Relaxed structures: amorphous SiO2/HfO2 with an oxide layer of 75% Ge and 25% Tc

Each slab has the added oxide between SiO2 below and HfO2 above. Learned potentials melted, quenched and relaxed it. DFT then relaxed only its middle, for up to 12 steps.

A slab (Ge6Hf24O115Si24Tc2), relaxed in r2SCAN:
171
Lattice="10.5 0 0 0 10.5 0 0 0 30" pbc="T T F"
O 3.78 10.468 5.205
O 1.109 0.936 5.283
O 9.047 0.356 5.494
O 6.567 9.819 5.463
O 8.426 7.992 5.622
Si 2.573 0.771 5.964
Si 8.095 9.594 5.996
Si 10.237 1.318 6.118
O 10.096 2.97 6.129
O 6.473 6.124 6.12
Si 5.128 10.182 6.129
O 3.135 2.263 6.303
O 8.878 5.301 6.367
Si 7.968 6.648 6.478
O 5.051 3.951 6.648
O 5.435 1.147 6.811
O 4.681 8.892 7.014
Si 4.541 2.48 7.099
Si 9.962 4.317 7.091
Si 5.628 5.337 7.271
O 0.673 5.413 7.37
O 2.347 10.496 7.4
O 8.275 9.634 7.608
O 10.433 0.871 7.673
O 2.32 7.533 7.789
O 4.578 6.407 7.879
O 7.896 7.128 8.047
Si 3.906 7.888 8.028
Si 0.96 6.769 8.264
O 10.276 7.886 8.252
Si 1.273 0.52 8.504
O 9.624 3.639 8.538
O 6.603 4.826 8.47
Si 8.754 8.41 8.56
O 4.354 2.448 8.705
O 1.815 1.932 9.14
O 4.022 8.636 9.428
O 0.775 10.049 9.696
Si 3.165 2.593 9.786
O 1.253 6.232 9.78
O 8.182 8.636 10.048
Si 9.501 3.126 10.071
Si 6.92 4.808 10.095
O 2.891 4.153 10.213
O 9.647 1.527 10.302
O 8.042 3.693 10.461
O 7.446 6.227 10.709
Si 2.352 5.604 10.8
Si 0.064 0.346 10.954
O 3.615 1.565 10.957
O 5.624 4.395 11.001
Si 4.148 8.227 10.977
O 0.141 3.647 11.112
O 3.479 6.742 11.119
Si 7.299 7.782 11.141
O 5.732 8.165 11.268
O 3.43 9.45 11.785
O 9.581 9.982 11.834
O 1.336 0.7 11.876
Si 2.944 0.493 11.983
O 1.651 5.321 12.247
Si 0.746 4.026 12.563
O 7.917 8.178 12.588
Ge 5.494 4.134 12.726
O 6.668 2.859 13.076
O 3.921 3.573 13.11
Si 8.728 9.494 13.1
O 3.347 1.015 13.45
O 9.886 4.352 13.435
O 1.53 2.965 13.494
O 5.497 5.732 13.481
O 7.698 0.178 13.563
Si 3.051 2.522 13.985
O 9.788 9.074 14.213
Ge 7.168 1.672 14.276
O 7.516 4.936 14.618
O 3.913 7.607 14.553
O 8.703 2.46 14.917
Si 4.981 6.415 14.874
Tc 8.969 4.273 15.01
O 6.06 1.504 15.545
O 3.383 2.557 15.56
O 9.9 5.603 15.647
O 4.16 5.194 15.684
O 1.432 8.017 15.738
O 6.156 6.988 15.823
Ge 3.105 8.532 15.84
Ge 10.4 8.861 15.818
O 3.348 10.233 15.822
O 1.383 4.109 16.183
O 0.238 10.437 16.475
O 9.188 7.997 16.694
Hf 4.505 1.018 16.751
Tc 2.883 4.506 16.815
O 8.545 4.072 16.989
O 8.321 1.148 17.35
O 3.889 7.944 17.297
Hf 9.096 6.198 17.544
Hf 6.039 7.928 17.624
O 5.499 9.963 17.601
O 2.558 5.886 17.748
Ge 9.934 0.624 17.856
Ge 7.853 2.704 18.028
O 3.434 3.427 18.026
O 6.168 2.811 18.426
O 0.272 1.978 18.481
O 7.551 6.708 18.542
O 3.91 1.099 18.682
O 0.049 6.184 18.705
O 5.185 6.65 18.92
O 9.787 9.829 19.093
Hf 3.384 7.438 19.373
O 6.688 8.897 19.405
O 8.491 2.873 19.643
O 2.521 9.228 19.632
Hf 5.082 10.257 19.824
Hf 3.14 2.495 20.066
O 1.596 3.801 20.068
O 6.798 0.75 20.387
Hf 10.497 2.665 20.435
O 2.455 6.254 20.483
Hf 6.408 3.067 20.6
Hf 0.551 6.033 20.615
Hf 6.504 6.798 20.582
Hf 0.898 9.847 20.6
Hf 8.174 9.769 20.565
O 1.643 1.23 20.698
O 4.53 3.786 20.742
O 7 4.886 20.72
O 4.667 8.148 20.898
O 10.476 8.027 20.991
O 9.648 0.764 21.116
O 4.347 1.082 21.121
O 9.851 4.508 21.13
O 7.886 7.972 21.338
O 0.599 2.744 22.706
O 5.852 2.745 22.711
O 0.603 6.24 22.704
O 5.852 6.246 22.712
O 0.601 9.742 22.706
O 5.855 9.742 22.71
O 3.327 2.747 22.908
O 8.572 2.746 22.899
O 3.325 6.248 22.906
O 8.575 6.248 22.899
O 3.324 9.749 22.907
O 8.576 9.745 22.9
Hf 4.441 0.997 23.199
Hf 9.69 0.997 23.187
Hf 4.441 4.499 23.196
Hf 9.689 4.496 23.185
Hf 4.439 7.999 23.198
Hf 9.691 7.997 23.186
Hf 1.853 2.746 24.292
Hf 7.106 2.744 24.293
Hf 1.853 6.244 24.292
Hf 7.108 6.247 24.293
Hf 1.851 9.745 24.293
Hf 7.109 9.743 24.293
O 0.56 0.996 24.661
O 3 0.997 24.723
O 5.814 0.995 24.668
O 8.256 0.995 24.715
O 0.56 4.497 24.66
O 3.001 4.497 24.72
O 5.813 4.499 24.669
O 8.254 4.497 24.712
O 0.559 7.996 24.661
O 2.999 7.997 24.721
O 5.813 8.001 24.668
O 8.256 7.995 24.716

A slab (Ge6Hf24O115Si24Tc2), relaxed in r2SCAN:
171
Lattice="10.5 0 0 0 10.5 0 0 0 30" pbc="T T F"
O 0.8 4.905 5.332
O 2.121 7.28 5.316
O 3.674 9.359 5.622
O 4.831 1.484 5.726
O 0.813 2.128 5.678
O 10.127 7.461 5.687
O 3.021 3.514 5.793
Si 0.868 6.426 5.9
O 6.137 9.443 5.957
Si 1.425 3.586 6.081
O 0.05 10.174 6.091
Si 4.831 10.38 6.2
Si 3.241 7.932 6.288
Si 4.372 2.923 6.482
O 5.405 4.219 6.466
O 4.287 6.705 6.473
Si 9.913 8.779 6.641
O 6.742 6.724 6.709
Si 0.687 0.964 6.828
O 8.355 8.876 6.871
Si 6.857 8.357 6.953
Si 5.452 5.758 7.08
O 1.055 6.288 7.519
O 2.126 0.716 7.57
O 1.073 3.748 7.656
O 2.691 8.242 7.806
O 4.603 10.493 7.792
O 4.023 2.496 8.025
O 10.264 1.556 8.051
O 0.096 8.623 8.103
Si 3.498 0.993 8.423
Si 1.317 7.613 8.409
O 6.269 8.581 8.439
O 5.309 5.519 8.686
Si 0.381 2.865 8.81
O 9.746 3.894 9.339
O 7.247 0.259 9.54
Si 6.656 9.257 9.838
O 3.475 0.749 10.007
O 1.245 7.523 10.018
O 1.3 2.441 10.062
Si 4.896 5.407 10.23
O 7.635 2.845 10.313
O 3.398 5.955 10.526
Si 7.239 1.356 10.73
Si 8.917 3.754 10.706
O 5.264 9.377 10.665
O 7.748 8.514 10.766
O 4.903 3.951 11.019
O 6.001 6.276 11.039
Si 4.559 0.256 11.115
O 8.38 5.16 11.238
O 5.737 1.345 11.33
Si 1.031 2.88 11.617
Si 0.958 7.978 11.551
O 9.93 3.098 11.796
O 1.733 4.31 11.82
O 1.389 9.512 11.839
O 8.31 0.935 11.859
Si 2.67 5.609 11.959
O 9.914 7.904 11.992
Si 7.128 5.738 12.075
Si 8.362 8.255 12.253
O 1.837 6.918 12.433
O 3.833 0.049 12.525
O 1.579 1.741 12.608
Si 4.953 4.073 12.668
Ge 2.15 0.135 12.919
O 7.66 6.97 12.937
O 6.45 4.611 13.034
O 3.834 5.211 13.03
O 7.998 9.418 13.321
Si 8.219 0.514 13.41
O 4.669 2.73 13.516
O 0.155 5.244 14.107
O 9.607 0.759 14.191
O 7.116 1.431 14.153
O 2.108 10.18 14.615
Ge 5.583 1.923 14.766
O 10.051 7.81 14.909
O 4.869 0.399 15.171
Tc 0.345 6.387 15.319
O 1.019 2.289 15.372
Ge 9.937 1.632 15.648
O 2.018 6.696 15.72
Ge 3.392 10.234 15.81
O 8.905 3.018 15.948
O 5.793 3.327 15.96
O 3.071 3.603 15.951
O 7.515 5.86 16.388
Ge 2.043 2.456 16.745
O 3.54 8.778 16.691
O 10.215 5.745 16.816
Ge 4.426 4.115 16.926
O 4.297 5.812 16.979
O 10.082 0.712 17.091
O 3.073 0.987 17.063
O 6.828 1.306 17.111
Hf 7.537 3.107 17.28
Hf 2.971 7.132 17.632
Tc 7.247 6.204 18.002
O 5.984 7.331 18.066
O 1.309 2.538 18.329
O 6.245 4.605 18.329
O 4.097 3.227 18.396
O 1.164 7.779 18.366
O 8.631 7.284 18.465
O 8.702 4.798 18.675
O 1.767 5.231 18.722
O 5.197 9.892 18.773
Hf 6.928 0.483 18.91
Hf 0.009 6.123 18.916
O 8.7 9.968 18.937
O 8.271 2.165 19.022
Hf 10.403 0.799 19.066
O 1.748 10.401 19.058
Hf 3.656 0.803 19.239
O 3.502 7.66 19.573
O 5.624 1.719 19.839
Hf 1.788 3.653 20.128
Hf 1.625 8.733 20.21
Hf 5.09 3.606 20.258
Hf 5.24 8.519 20.308
O 10.485 2.319 20.395
Hf 8.829 3.589 20.351
O 6.908 7.38 20.401
Hf 8.618 8.524 20.357
O 3.182 2.214 20.505
O 10.393 7.454 20.474
O 10.473 4.824 20.659
O 6.94 4.333 20.811
O 3.481 4.747 20.778
O 3.516 9.908 20.791
O 6.922 9.909 20.792
O 10.433 9.962 20.762
O 1.69 3.521 22.407
O 5.187 3.523 22.408
O 8.689 3.518 22.41
O 1.689 8.77 22.422
O 5.187 8.771 22.423
O 8.688 8.767 22.421
O 1.689 0.796 22.61
O 5.192 0.796 22.612
O 8.69 0.79 22.615
O 1.689 6.048 22.607
O 5.194 6.048 22.612
O 8.691 6.046 22.608
Hf 3.44 4.936 22.892
Hf 6.942 4.933 22.896
Hf 10.44 4.933 22.892
Hf 3.44 10.183 22.906
Hf 6.939 10.181 22.908
Hf 10.441 10.181 22.906
Hf 1.691 2.272 23.992
Hf 5.19 2.271 23.993
Hf 8.691 2.267 23.994
Hf 1.69 7.514 24.002
Hf 5.192 7.516 24.003
Hf 8.691 7.514 24.002
O 3.44 1.125 24.423
O 6.94 1.122 24.428
O 10.441 1.123 24.424
O 3.436 3.564 24.363
O 6.936 3.56 24.365
O 10.443 3.562 24.363
O 3.44 6.369 24.422
O 6.945 6.367 24.426
O 10.439 6.367 24.423
O 3.439 8.809 24.378
O 6.935 8.808 24.379
O 10.44 8.809 24.378

A slab (Ge6Hf24O115Si24Tc2), relaxed in r2SCAN:
171
Lattice="10.5 0 0 0 10.5 0 0 0 30" pbc="T T F"
O 8.537 1.519 5.291
O 7.627 9.33 5.327
O 7.318 6.586 5.393
O 9.685 7.836 5.523
O 0.241 3.421 5.634
O 8.149 4.062 5.566
O 1.026 5.926 5.797
O 5.529 4.662 5.938
Si 7.677 0.293 6.022
Si 9.214 2.897 5.95
Si 8.112 7.9 5.957
Si 7.079 5.138 6.127
O 2.837 4.144 6.185
Si 1.261 4.443 6.435
Si 0.442 7.311 6.376
O 6.146 0.677 6.455
O 1.574 8.473 6.642
Si 4.309 4.074 6.864
O 4.557 2.524 7.176
O 8.451 0.153 7.439
O 9.367 2.627 7.548
O 7.882 7.853 7.578
O 7.405 5.312 7.719
Si 5.653 1.527 7.774
O 10.353 6.924 7.827
O 3.285 7.091 7.939
Si 2.449 8.462 8.025
O 0.984 4.418 8.055
Si 8.473 1.536 8.308
O 4.376 4.827 8.298
O 7.002 2.208 8.378
O 3.362 9.729 8.373
Si 7.291 6.694 8.567
O 5.745 7.101 8.716
Si 4.351 6.326 8.874
O 5.156 0.765 9.04
Si 0.136 7.526 9.332
O 1.451 8.452 9.291
Si 3.851 0.087 9.642
O 9.138 0.932 9.653
Si 0.731 4.597 9.652
O 2.676 1.151 9.903
O 9.511 8.567 9.903
O 7.807 6.258 10.04
O 0.567 6.167 10.112
O 2.002 3.8 10.26
O 9.941 3.953 10.428
Si 8.915 10.003 10.431
O 3.992 6.189 10.457
O 7.314 9.769 10.57
Si 2.39 2.384 10.922
O 4.573 9.915 10.949
O 6.21 4.183 11.104
Si 7.1 5.554 11.349
O 6.258 1.489 11.492
Si 6.082 10.378 11.455
O 3.742 2.638 11.723
O 1.165 1.844 11.811
O 9.694 10.403 11.809
Ge 5.412 2.917 12.021
Si 9.577 4.039 12.027
Si 4.448 6.343 12.034
O 6.078 6.657 11.968
O 8.34 5.061 12.267
Si 10.303 1.288 12.446
O 9.232 2.509 12.467
O 3.485 7.566 12.541
O 0.309 4.591 12.939
O 6.298 9.822 12.942
O 4.369 5.101 13.075
O 0.763 8.402 13.534
O 5.365 2.797 13.798
O 0.162 0.788 13.943
Ge 2.358 7.689 13.867
O 8.575 9.369 14.28
Ge 10.29 9.641 14.328
Ge 1.2 4.579 14.428
Si 7.047 9.885 14.372
O 2.231 6.045 14.475
O 2.512 3.448 14.573
O 6.929 0.931 14.95
O 7.926 3.921 15.048
Hf 4.182 4.379 15.047
O 8.383 6.583 14.955
O 3.083 8.729 15.023
Si 5.513 1.737 15.113
O 4.403 0.562 15.327
O 6.166 8.878 15.29
O 5.844 5.657 15.636
Tc 7.577 5.381 15.787
Ge 4.538 9.349 15.768
O 0.362 4.439 15.943
O 5.133 2.928 16.137
O 0.401 7.11 16.058
O 0.206 9.726 16.053
O 3.23 5.064 17.025
Tc 0.318 8.336 17.204
O 4.433 8.795 17.369
O 8.135 5.325 17.46
Hf 1.305 4.574 17.68
O 9.108 8.109 17.765
O 1.903 8.49 17.804
O 2.058 2.911 18.427
O 0.437 6.543 18.717
O 5.696 6.513 18.698
O 10.232 3.893 18.835
O 10.44 9.831 18.832
Hf 4.12 5.366 18.88
O 2.458 0.161 18.975
O 4.89 3.465 19.015
O 4.953 0.301 19.053
Hf 3.696 9.052 19.175
Hf 3.572 1.835 19.328
Hf 9.103 5.491 19.338
O 3.216 7.067 19.476
Ge 9.085 8.848 19.515
O 7.633 9.721 19.595
O 2.225 4.931 19.98
O 8.296 7.276 20.005
O 7.358 1.923 20.252
O 7.51 4.97 20.373
Hf 1.035 0.019 20.47
Hf 6.311 0.272 20.492
Hf 0.879 3.312 20.494
Hf 1.474 6.88 20.513
Hf 6.335 6.915 20.481
Hf 6.225 3.444 20.552
O 2.187 8.829 20.739
O 2.263 1.845 20.829
O 5.191 8.698 20.788
O 10.251 1.682 20.963
O 4.87 1.842 21.048
O 4.993 5.332 20.96
O 10.333 5.282 21.011
O 10.149 8.757 20.998
O 0.906 0.002 22.641
O 6.151 0.011 22.617
O 0.906 3.495 22.639
O 6.154 3.5 22.619
O 0.905 7 22.642
O 6.152 7.004 22.621
O 3.622 0.003 22.821
O 8.878 -0.001 22.825
O 3.624 3.502 22.823
O 8.879 3.497 22.827
O 3.622 7.004 22.819
O 8.879 7 22.829
Hf 9.996 1.748 23.122
Hf 4.742 1.753 23.102
Hf 9.994 5.248 23.124
Hf 4.74 5.253 23.102
Hf 4.739 8.755 23.1
Hf 9.995 8.751 23.124
Hf 2.161 0.001 24.222
Hf 7.402 0.002 24.206
Hf 2.161 3.499 24.221
Hf 7.402 3.498 24.208
Hf 2.161 7.001 24.222
Hf 7.402 7.001 24.208
O 3.31 1.75 24.639
O 8.552 1.747 24.64
O 0.866 1.752 24.599
O 6.109 1.757 24.578
O 8.548 5.248 24.639
O 0.864 5.25 24.598
O 3.308 5.252 24.637
O 6.108 5.255 24.575
O 0.865 8.752 24.599
O 3.309 8.751 24.638
O 6.109 8.76 24.571
O 8.549 8.751 24.641

A slab (Ge6Hf24O115Si24Tc2), relaxed in r2SCAN:
171
Lattice="10.5 0 0 0 10.5 0 0 0 30" pbc="T T F"
O 0.289 7.352 5.308
O 8.168 8.371 5.306
O 5.524 9.154 5.438
O 7.539 0.433 5.466
O 8.546 5.795 5.516
O 2.95 8.216 5.513
O 7.878 3.098 5.842
Si 9.219 7.242 5.841
Si 7.068 9.426 5.908
O 3.415 0.221 6.168
O 9.895 1.526 6.235
O 10.325 4.081 6.213
Si 1.636 7.568 6.234
Si 4.06 9.236 6.167
Si 8.265 1.59 6.343
Si 8.732 4.411 6.334
O 1.94 2.366 6.361
Si 0.412 2.685 6.778
O 2.099 6.208 7.007
Si 2.875 1.327 7.212
O 1.203 8.597 7.424
O 9.375 7.399 7.458
O 7.112 9.356 7.54
O 4.313 8.902 7.718
O 7.849 1.303 7.922
O 4.19 2.051 7.858
O 8.316 4.594 7.878
Si 10.303 8.498 8.222
O 9.588 9.929 8.172
O 1.874 0.763 8.402
O 0.317 2.795 8.407
O 5.764 4.244 8.407
O 3.12 4.274 8.432
Si 2.657 5.803 8.482
Si 8.041 10.284 8.508
Si 4.426 3.384 8.761
O 3.954 6.67 8.938
Si 7.193 4.513 9.025
Si 4.301 8.247 9.202
Si 1.02 1.739 9.421
O 1.501 5.837 9.608
O 10.337 8.061 9.795
O 6.838 5.84 9.891
O 7.677 10.202 10.035
O 7.655 3.368 10.062
O 5.656 8.569 10.089
O 3.146 8.89 10.145
O 4.723 3.046 10.306
O 2.119 2.468 10.359
O 10.417 1.171 10.484
O 5.342 0.559 10.928
Si 6.372 9.802 10.913
Si 9.755 7.631 11.25
Ge 1.655 5.82 11.346
O 8.187 7.301 11.314
Si 7.049 6.193 11.445
Si 5.086 2.044 11.511
Si 7.731 3.384 11.672
O 0.081 6.36 11.838
O 2.84 7.004 11.819
O 1.881 10.224 11.792
Si 2.307 2.768 11.943
Si 10.143 1.659 12.038
Tc 2.852 8.886 12.042
O 9.226 2.988 12.057
O 2.23 4.383 12.127
O 6.478 2.497 12.239
O 7.573 4.886 12.239
O 9.814 8.854 12.286
O 7.105 9.575 12.341
O 5.757 6.634 12.372
O 3.75 2.178 12.454
O 4.375 9.34 12.56
O 1.061 2.08 12.721
O 9.239 0.672 12.91
Si 8.611 9.692 13.005
O 2.13 8.541 13.703
Ge 5.784 6.266 14.091
O 5.583 4.437 14.287
O 8.412 9.291 14.528
O 7.273 6.682 14.788
O 4.477 6.735 15.146
O 5.736 1.859 15.416
Ge 1.925 8.219 15.393
O 1.553 6.584 15.719
O 0.542 9.232 15.746
Tc 5.919 3.482 15.762
Hf 7.927 8.118 16.009
O 0.052 1.343 16.342
O 7.482 3.787 16.285
O 3.265 8.759 16.385
O 9.28 6.954 16.734
Ge 4.542 7.597 16.738
Si 10.405 10.295 16.744
O 6.117 8.311 16.884
O 4.811 3.979 17.028
O 0.509 4.094 17.216
O 8.86 9.861 17.176
Hf 0.439 6.056 17.28
Hf 0.602 2.358 17.97
O 4.134 6.611 18.163
O 0.681 10.318 18.201
O 1.403 7.092 18.706
O 3.85 10.104 18.692
O 2.387 1.949 18.852
O 6.501 0.812 19.017
O 9.425 1.768 19.009
O 6.647 3.591 19.013
O 6.622 6.086 19.009
Hf 4.903 4.756 19.051
O 9.799 5.795 19.054
Hf 8.402 10.332 19.143
Hf 8.163 4.902 19.547
O 2.927 4.716 19.558
Hf 2.077 10.258 19.561
O 6.836 9.048 19.682
Ge 5.254 9.982 19.696
O 9.399 8.884 19.951
Hf 2.931 6.932 20.164
O 0.533 3.296 20.278
Hf 10.423 7.272 20.379
Hf 6.432 2.197 20.499
O 4.659 3.163 20.459
O 4.599 8.39 20.462
Hf 2.588 2.94 20.572
Hf 6.359 7.314 20.587
O 1.683 8.587 20.563
Ge 9.681 2.282 20.81
O 8.292 3.42 20.945
O 4.829 5.939 20.898
O 5.004 0.637 21.033
O 1.439 0.95 21.033
O 8.4 0.881 21.025
O 8.236 6.266 21.023
O 1.367 6.026 21.118
O 3.05 7.263 22.649
O 3.058 2.015 22.655
O 6.554 2.012 22.654
O 10.057 2.01 22.654
O 6.557 7.26 22.651
O 10.059 7.26 22.651
O 3.056 4.737 22.845
O 6.557 4.735 22.845
O 10.057 4.732 22.841
O 3.057 9.989 22.846
O 6.556 9.985 22.843
O 10.057 9.984 22.842
Hf 1.308 0.605 23.136
Hf 4.808 0.605 23.137
Hf 8.307 0.602 23.136
Hf 1.306 5.854 23.133
Hf 4.806 5.852 23.133
Hf 8.308 5.852 23.134
Hf 3.056 3.269 24.238
Hf 6.556 3.267 24.236
Hf 10.057 3.268 24.236
Hf 3.055 8.517 24.234
Hf 6.556 8.518 24.233
Hf 10.057 8.517 24.234
O 1.307 1.977 24.609
O 4.807 1.978 24.61
O 8.306 1.976 24.605
O 1.306 7.226 24.607
O 4.803 7.227 24.601
O 8.308 7.226 24.604
O 1.304 4.419 24.663
O 4.806 4.419 24.663
O 8.308 4.418 24.664
O 1.305 9.668 24.663
O 4.807 9.667 24.663
O 8.306 9.667 24.662

A slab (Ge6Hf24O115Si24Tc2), relaxed in r2SCAN:
171
Lattice="10.5 0 0 0 10.5 0 0 0 30" pbc="T T F"
O 8.62 4.161 5.246
O 5.714 4.137 5.438
O 0.747 5.16 5.404
O 2.702 7.331 5.531
O 5.277 7.773 5.717
O 3.892 2.138 5.866
Si 7.195 4.681 5.916
O 7.341 6.293 5.855
O 3.81 9.864 6.043
Si 10.064 4.243 6.065
Si 2.022 5.938 6.12
O 3.202 4.806 6.154
Si 4.367 3.67 6.288
Si 3.845 8.242 6.285
O 0.061 2.708 6.414
O 7.486 8.92 6.503
Si 6.628 7.547 6.571
O 9.301 0.423 6.684
Si 3.911 0.792 6.824
Si 8.727 9.537 7.335
O 9.757 8.275 7.417
Si 9.943 1.676 7.539
O 7.202 4.192 7.454
O 9.688 4.899 7.517
O 1.394 6.51 7.503
O 2.667 0.768 7.834
O 5.21 1.019 7.819
O 4.679 3.568 7.878
O 3.847 7.892 7.889
O 6.277 7.185 8.138
Si 0.535 7.675 8.223
Si 8.517 4.153 8.374
O 8.979 2.593 8.49
O 1.433 8.998 8.467
O 0.371 0.977 8.67
Si 5.148 2.332 8.806
O 8.257 10.079 8.785
Si 1.675 0.043 8.871
Si 4.896 7.31 8.996
O 6.551 2.572 9.585
O 10.485 7.076 9.62
O 8.254 4.994 9.684
O 4.277 5.963 9.678
O 4.043 2.242 9.98
O 5.075 8.367 10.216
O 2.312 0.08 10.332
Si 8.422 9.978 10.421
O 10.019 10.004 10.806
O 1.853 5.767 10.885
O 7.693 0.768 11.102
Si 7.038 2.256 11.115
Si 3.454 5.711 11.078
Si 0.44 6.516 11.063
O 7.984 8.582 11.169
Si 8.379 4.963 11.281
Si 4.167 2.691 11.535
O 8.045 3.415 11.676
O 3.844 4.266 11.69
O 9.883 5.441 11.657
O 7.342 6.074 11.847
Si 4.668 8.309 11.8
Si 2.732 0.206 11.88
O 5.687 2.363 12.017
O 3.796 6.964 12.047
O 0.5 7.823 12.05
Si 0.16 9.393 12.16
O 3.925 9.675 12.191
O 3.134 1.712 12.309
Si 7.434 7.616 12.39
O 5.972 8.191 12.722
O 1.418 10.235 12.69
O 9.539 9.761 13.332
O 8.303 7.551 13.754
O 6.582 0.914 14.186
O 9.47 1.583 14.829
Tc 9.673 10.428 15.008
O 0.728 9.983 15.414
Tc 6.13 1.795 15.538
O 4.478 2.277 15.454
Ge 7.954 7.612 15.5
O 4.253 4.994 15.564
O 7.144 3.198 15.724
O 6.268 7.596 15.674
O 1.584 3.192 15.821
O 8.418 9.477 15.812
O 3.235 8.059 16.073
O 9.127 6.771 16.402
Hf 4.641 6.719 16.517
Hf 3.297 3.754 16.715
O 9.558 4.013 16.714
O 6.37 0.805 16.921
O 2.532 0.308 16.952
Ge 0.325 2.794 16.962
Ge 2.278 9.058 17.125
O 9.995 1.264 17.341
Ge 7.887 4.168 17.336
O 6.513 5.301 17.291
O 3.099 5.615 17.645
O 0.793 8.202 17.727
O 4.217 2.684 18.296
O 7.572 2.795 18.439
O 1.456 2.916 18.364
Hf 9.96 6.779 18.352
O 5.066 7.534 18.406
O 8.075 7.65 18.724
O 8.505 5.124 18.837
O 2.908 9.123 18.782
Hf 2.951 0.896 18.903
O 8.327 10.466 18.912
O 4.829 0.083 18.995
Hf 6.556 1.017 19.118
O 1.051 5.54 19.142
O 1.032 0.153 19.194
Ge 9.901 0.78 19.162
Hf 6.525 6.289 19.218
Ge 2.89 5.937 19.406
O 4.651 5.271 19.534
O 9.837 2.318 20.027
O 10.112 7.73 20.157
Hf 4.62 8.817 20.155
Hf 4.507 3.435 20.346
Hf 1.044 3.686 20.29
Hf 1.3 8.91 20.303
Hf 8.191 3.675 20.368
O 2.905 7.397 20.416
Hf 8.193 8.844 20.364
O 2.819 2.302 20.461
O 6.274 2.388 20.52
O 6.366 7.718 20.638
O 6.555 10.18 20.738
O 2.752 4.757 20.819
O 6.698 4.956 20.804
O 9.872 10.15 20.834
O 9.883 4.673 20.922
O 3 10.095 20.882
O 1.177 3.679 22.469
O 4.676 3.684 22.466
O 8.184 3.678 22.468
O 1.181 8.928 22.477
O 4.679 8.932 22.474
O 8.188 8.927 22.477
O 1.176 0.956 22.672
O 4.678 0.958 22.666
O 8.181 0.954 22.671
O 1.179 6.206 22.669
O 4.68 6.21 22.662
O 8.181 6.207 22.666
Hf 6.429 5.097 22.949
Hf 2.93 5.096 22.95
Hf 9.93 5.093 22.954
Hf 2.926 10.344 22.959
Hf 6.428 10.345 22.958
Hf 9.93 10.342 22.963
Hf 1.177 2.433 24.057
Hf 4.677 2.433 24.051
Hf 8.178 2.431 24.055
Hf 1.18 7.679 24.061
Hf 4.681 7.68 24.056
Hf 8.183 7.678 24.06
O 2.927 3.728 24.425
O 6.426 3.727 24.421
O 9.928 3.727 24.43
O 2.928 8.976 24.433
O 6.431 8.976 24.43
O 9.933 8.974 24.439
O 2.928 1.288 24.481
O 6.426 1.287 24.479
O 9.926 1.285 24.485
O 2.933 6.533 24.478
O 6.43 6.534 24.477
O 9.929 6.532 24.482
